Relaxed structures: R-3m RbTbS2(0001) on Cmc21 Cs2S3(110)

4 cells of RbTbS2(0001) on 1 of Cs2S3(110), with [1-100] along [1-10]; the film is strained by −1.7% and −5.0% in the plane and +2.3% along its normal. The learned potential PET-MAD placed the film on the substrate, for up to three pairs of terminations. DFT then relaxed up to 6 Å on each side of the interface, with the rest of the substrate held and the rest of the film rigid, and the same atoms of each slab alone.

The interface (12 Cs, 12 Rb, 42 S and 12 Tb atoms), relaxed in r2SCAN+rVV10:
78
Lattice="6.6857 0 0 0 7.9851 0 0 0 56" pbc="T T F"
Cs 0.327 7.778 6.848
S 3.654 6.792 6.891
S 2.501 5.604 8.138
Cs 3.464 1.892 8.703
S 0.123 2.611 9.094
S 1.966 6.726 9.812
Cs 5.32 5.738 9.969
S 6.192 1.475 10.731
S 4.85 2.646 11.826
Cs 1.508 3.948 12.124
Cs 2.72 7.94 12.972
S 6.064 6.638 13.27
S 4.734 5.485 14.383
Cs 5.689 1.725 15.051
S 2.371 2.646 15.366
S 4.143 6.638 16.012
Cs 0.825 5.717 16.327
S 1.78 1.493 16.996
S 0.45 2.646 18.108
Cs 3.794 3.948 18.406
Cs 5.006 7.94 19.255
S 1.652 6.752 19.827
S 4.41 2.606 21.336
S 0.61 5.673 21.296
Cs 1.046 1.876 21.549
Cs 3.863 5.97 22.48
S 0.529 6.69 23.125
S 4.019 1.835 23.213
S 2.761 3.184 24.169
Cs 5.674 3.182 25.984
Rb 2.202 0.901 26.321
Rb 2.113 5.279 26.352
S 4.488 1.134 28.496
S 1.14 3.116 28.507
S 4.479 5.128 28.495
S 1.096 7.116 28.587
Tb 3.393 3.126 30.036
Tb 3.39 7.121 30.047
Tb 0.026 1.13 30.067
Tb 0.024 5.118 30.069
S 2.293 1.136 31.584
S 5.627 3.125 31.599
S 2.292 5.117 31.582
S 5.625 7.116 31.603
Rb 4.553 1.129 33.94
Rb 1.21 3.126 33.94
Rb 4.553 5.122 33.94
Rb 1.21 7.118 33.94
S 0.085 1.13 36.299
S 3.428 3.126 36.299
S 0.085 5.122 36.299
S 3.428 7.118 36.299
Tb 2.323 1.129 37.831
Tb 5.666 3.126 37.831
Tb 2.323 5.122 37.831
Tb 5.666 7.118 37.831
S 4.563 1.129 39.364
S 1.22 3.126 39.364
S 4.563 5.122 39.364
S 1.22 7.118 39.364
Rb 0.096 1.129 41.721
Rb 3.439 3.126 41.721
Rb 0.096 5.122 41.721
Rb 3.439 7.118 41.721
S 2.361 1.13 44.057
S 5.687 3.126 44.051
S 2.361 5.122 44.057
S 5.687 7.118 44.051
Tb 4.614 1.125 45.59
Tb 1.241 3.123 45.583
Tb 4.614 5.117 45.59
Tb 1.241 7.115 45.583
S 0.151 1.129 47.099
S 3.511 3.124 47.103
S 0.151 5.122 47.099
S 3.511 7.117 47.103
Rb 2.409 1.125 49.187
Rb 2.409 5.118 49.187

The strained slab of R-3m RbTbS2(0001) alone (12 Rb, 24 S and 12 Tb atoms), relaxed in r2SCAN+rVV10:
48
Lattice="6.6857 0 0 0 7.9851 0 0 0 35.84" pbc="T T F"
Rb 2.208 1.131 6.589
Rb 2.205 5.124 6.589
S 4.477 1.132 8.609
S 1.108 3.128 8.611
S 4.476 5.125 8.608
S 1.108 7.121 8.611
Tb 3.389 3.128 10.145
Tb 3.389 7.121 10.145
Tb 0.012 1.132 10.151
Tb 0.012 5.124 10.15
S 2.274 1.133 11.678
S 5.628 3.129 11.685
S 2.273 5.125 11.678
S 5.628 7.121 11.685
Rb 4.542 1.133 14.031
Rb 1.199 3.129 14.031
Rb 4.542 5.125 14.031
Rb 1.199 7.122 14.031
S 0.074 1.133 16.39
S 3.417 3.129 16.39
S 0.074 5.126 16.39
S 3.417 7.122 16.39
Tb 2.312 1.133 17.922
Tb 5.655 3.129 17.922
Tb 2.312 5.126 17.922
Tb 5.655 7.122 17.922
S 4.552 1.133 19.455
S 1.209 3.129 19.455
S 4.552 5.125 19.455
S 1.209 7.122 19.455
Rb 0.085 1.133 21.812
Rb 3.428 3.129 21.812
Rb 0.085 5.125 21.812
Rb 3.428 7.122 21.812
S 2.35 1.133 24.148
S 5.676 3.129 24.142
S 2.35 5.126 24.148
S 5.676 7.122 24.142
Tb 4.603 1.128 25.681
Tb 1.23 3.126 25.674
Tb 4.603 5.121 25.681
Tb 1.23 7.119 25.674
S 0.14 1.133 27.191
S 3.5 3.128 27.194
S 0.14 5.126 27.191
S 3.5 7.12 27.194
Rb 2.398 1.129 29.279
Rb 2.398 5.122 29.279
